Relaxed structures from a DFT study of the reaction Ge (adatom) + Al (top layer) → Ge (top layer) + Al (adatom) (an adatom's exchange into the top layer) on clean AlN(10-10)

They can include metastable forms and reference structures, such as a clean host or a free molecule. Learned potentials proposed many of the starting structures, and made any amorphous part.

A slab (Al48GeH16N48), relaxed in r2SCAN+rVV10 with the first 48 atoms held:
113
Lattice="12.4152 0 0 0 9.9456 0 0 0 22.5" pbc="T T F"
H 0 4.48 6
H 3.104 4.48 6
H 6.208 4.48 6
H 9.311 4.48 6
H 0 9.453 6
H 3.104 9.453 6
H 6.208 9.453 6
H 9.311 9.453 6
H 0 2.213 6.542
H 3.104 2.213 6.542
H 6.208 2.213 6.542
H 9.311 2.213 6.542
H 0 7.186 6.542
H 3.104 7.186 6.542
H 6.208 7.186 6.542
H 9.311 7.186 6.542
Al 0 0 7.501
Al 3.104 0 7.501
Al 6.208 0 7.501
Al 9.311 0 7.501
N 0 1.898 7.501
N 3.104 1.898 7.501
N 6.208 1.898 7.501
N 9.311 1.898 7.501
Al 0 4.973 7.501
Al 3.104 4.973 7.501
Al 6.208 4.973 7.501
Al 9.311 4.973 7.501
N 0 6.871 7.501
N 3.104 6.871 7.501
N 6.208 6.871 7.501
N 9.311 6.871 7.501
Al 1.552 2.486 8.397
Al 4.656 2.486 8.397
Al 7.76 2.486 8.397
Al 10.863 2.486 8.397
N 1.552 4.385 8.397
N 4.656 4.385 8.397
N 7.76 4.385 8.397
N 10.863 4.385 8.397
Al 1.552 7.459 8.397
Al 4.656 7.459 8.397
Al 7.76 7.459 8.397
Al 10.863 7.459 8.397
N 1.552 9.357 8.397
N 4.656 9.357 8.397
N 7.76 9.357 8.397
N 10.863 9.357 8.397
N 1.561 1.878 10.18
N 4.656 1.875 10.171
N 7.751 1.878 10.18
N 10.863 1.875 10.181
Al 1.553 4.934 10.197
Al 4.656 4.936 10.195
Al 7.759 4.934 10.197
Al 10.863 4.935 10.197
N 1.55 6.848 10.179
N 4.656 6.847 10.175
N 7.761 6.848 10.178
N 10.863 6.849 10.179
Al 1.552 9.917 10.194
Al 4.656 9.92 10.185
Al 7.759 9.917 10.194
Al 10.863 9.912 10.2
Al 3.104 7.437 11.042
Al 6.207 7.437 11.042
Al 0 7.455 11.046
Al 9.312 7.455 11.046
Al 0.006 2.479 11.051
Al 3.123 2.495 11.067
Al 6.188 2.495 11.067
Al 9.306 2.479 11.051
N 0 4.364 11.086
N 3.105 4.378 11.085
N 6.206 4.378 11.085
N 9.311 4.364 11.086
N 0.005 9.34 11.094
N 3.115 9.325 11.087
N 6.196 9.325 11.087
N 9.307 9.341 11.094
N 0.002 1.851 12.891
N 3.108 1.859 12.861
N 6.203 1.859 12.86
N 9.31 1.851 12.891
N 0.002 6.825 12.88
N 3.11 6.827 12.887
N 6.201 6.827 12.887
N 9.309 6.825 12.88
Al 3.063 9.933 12.896
Al 6.249 9.934 12.896
Al 0.004 4.92 12.956
Al 3.127 4.893 12.967
Al 6.185 4.893 12.967
Al 9.308 4.92 12.957
Al -0.001 9.899 12.97
Al 9.312 9.899 12.97
Al 1.568 2.592 13.526
Al 7.744 2.592 13.526
Al 10.863 2.597 13.53
Al 4.656 7.516 13.544
Al 1.552 7.554 13.528
Al 7.76 7.554 13.528
Al 10.863 7.556 13.527
N 1.554 4.344 13.721
N 4.656 4.313 13.74
N 7.757 4.344 13.721
N 10.863 4.347 13.723
N 1.568 9.308 13.731
N 7.744 9.308 13.731
N 10.863 9.305 13.734
Al 4.656 2.499 13.824
N 4.656 9.324 13.765
Ge 4.655 0.364 15.511

A slab (Al48GeH16N48), relaxed in r2SCAN+rVV10 with the first 48 atoms held:
113
Lattice="12.4152 0 0 0 9.9456 0 0 0 22.5" pbc="T T F"
H 0 4.48 6
H 3.104 4.48 6
H 6.208 4.48 6
H 9.311 4.48 6
H 0 9.453 6
H 3.104 9.453 6
H 6.208 9.453 6
H 9.311 9.453 6
H 0 2.213 6.542
H 3.104 2.213 6.542
H 6.208 2.213 6.542
H 9.311 2.213 6.542
H 0 7.186 6.542
H 3.104 7.186 6.542
H 6.208 7.186 6.542
H 9.311 7.186 6.542
Al 0 0 7.501
Al 3.104 0 7.501
Al 6.208 0 7.501
Al 9.311 0 7.501
N 0 1.898 7.501
N 3.104 1.898 7.501
N 6.208 1.898 7.501
N 9.311 1.898 7.501
Al 0 4.973 7.501
Al 3.104 4.973 7.501
Al 6.208 4.973 7.501
Al 9.311 4.973 7.501
N 0 6.871 7.501
N 3.104 6.871 7.501
N 6.208 6.871 7.501
N 9.311 6.871 7.501
Al 1.552 2.486 8.397
Al 4.656 2.486 8.397
Al 7.76 2.486 8.397
Al 10.863 2.486 8.397
N 1.552 4.385 8.397
N 4.656 4.385 8.397
N 7.76 4.385 8.397
N 10.863 4.385 8.397
Al 1.552 7.459 8.397
Al 4.656 7.459 8.397
Al 7.76 7.459 8.397
Al 10.863 7.459 8.397
N 1.552 9.357 8.397
N 4.656 9.357 8.397
N 7.76 9.357 8.397
N 10.863 9.357 8.397
N 1.564 1.879 10.183
N 4.656 1.875 10.172
N 7.748 1.879 10.183
N 10.863 1.875 10.181
Al 1.551 4.933 10.195
Al 4.656 4.936 10.192
Al 7.761 4.933 10.195
Al 10.863 4.934 10.198
N 1.551 6.848 10.178
N 4.656 6.847 10.175
N 7.761 6.848 10.178
N 10.863 6.849 10.18
Al 1.553 9.918 10.194
Al 4.656 9.922 10.184
Al 7.759 9.918 10.194
Al 10.863 9.912 10.2
Al 0.006 2.478 11.05
Al 9.305 2.478 11.05
Al 3.104 7.441 11.04
Al 6.207 7.441 11.04
Al 0 7.455 11.047
Al 9.311 7.455 11.047
Al 3.13 2.493 11.077
Al 6.181 2.492 11.077
N 0 4.364 11.087
N 3.105 4.376 11.079
N 6.207 4.376 11.079
N 9.311 4.364 11.087
N 0.005 9.34 11.093
N 3.115 9.328 11.086
N 6.196 9.328 11.086
N 9.306 9.34 11.093
N 0 1.848 12.89
N 9.312 1.848 12.89
N 3.108 1.863 12.872
N 6.204 1.863 12.872
Al 3.11 4.894 12.942
Al 6.202 4.894 12.942
N 0.002 6.823 12.881
N 3.11 6.82 12.882
N 6.201 6.82 12.882
N 9.309 6.823 12.881
Al 3.07 9.933 12.899
Al 6.241 9.933 12.899
Al 0.002 4.92 12.957
Al 9.309 4.92 12.957
Al 0.001 9.896 12.969
Al 9.311 9.895 12.969
Al 1.56 2.59 13.526
Al 7.751 2.59 13.526
Al 10.863 2.594 13.531
Al 4.656 7.512 13.54
Al 1.554 7.552 13.529
Al 7.757 7.551 13.529
Al 10.863 7.555 13.529
N 1.555 4.341 13.721
N 4.656 4.328 13.704
N 7.757 4.342 13.721
N 10.863 4.344 13.724
N 1.57 9.305 13.728
N 7.741 9.305 13.728
N 10.863 9.304 13.732
N 4.655 9.317 13.763
Ge 4.655 2.514 14.078
Al 4.651 9.925 15.583
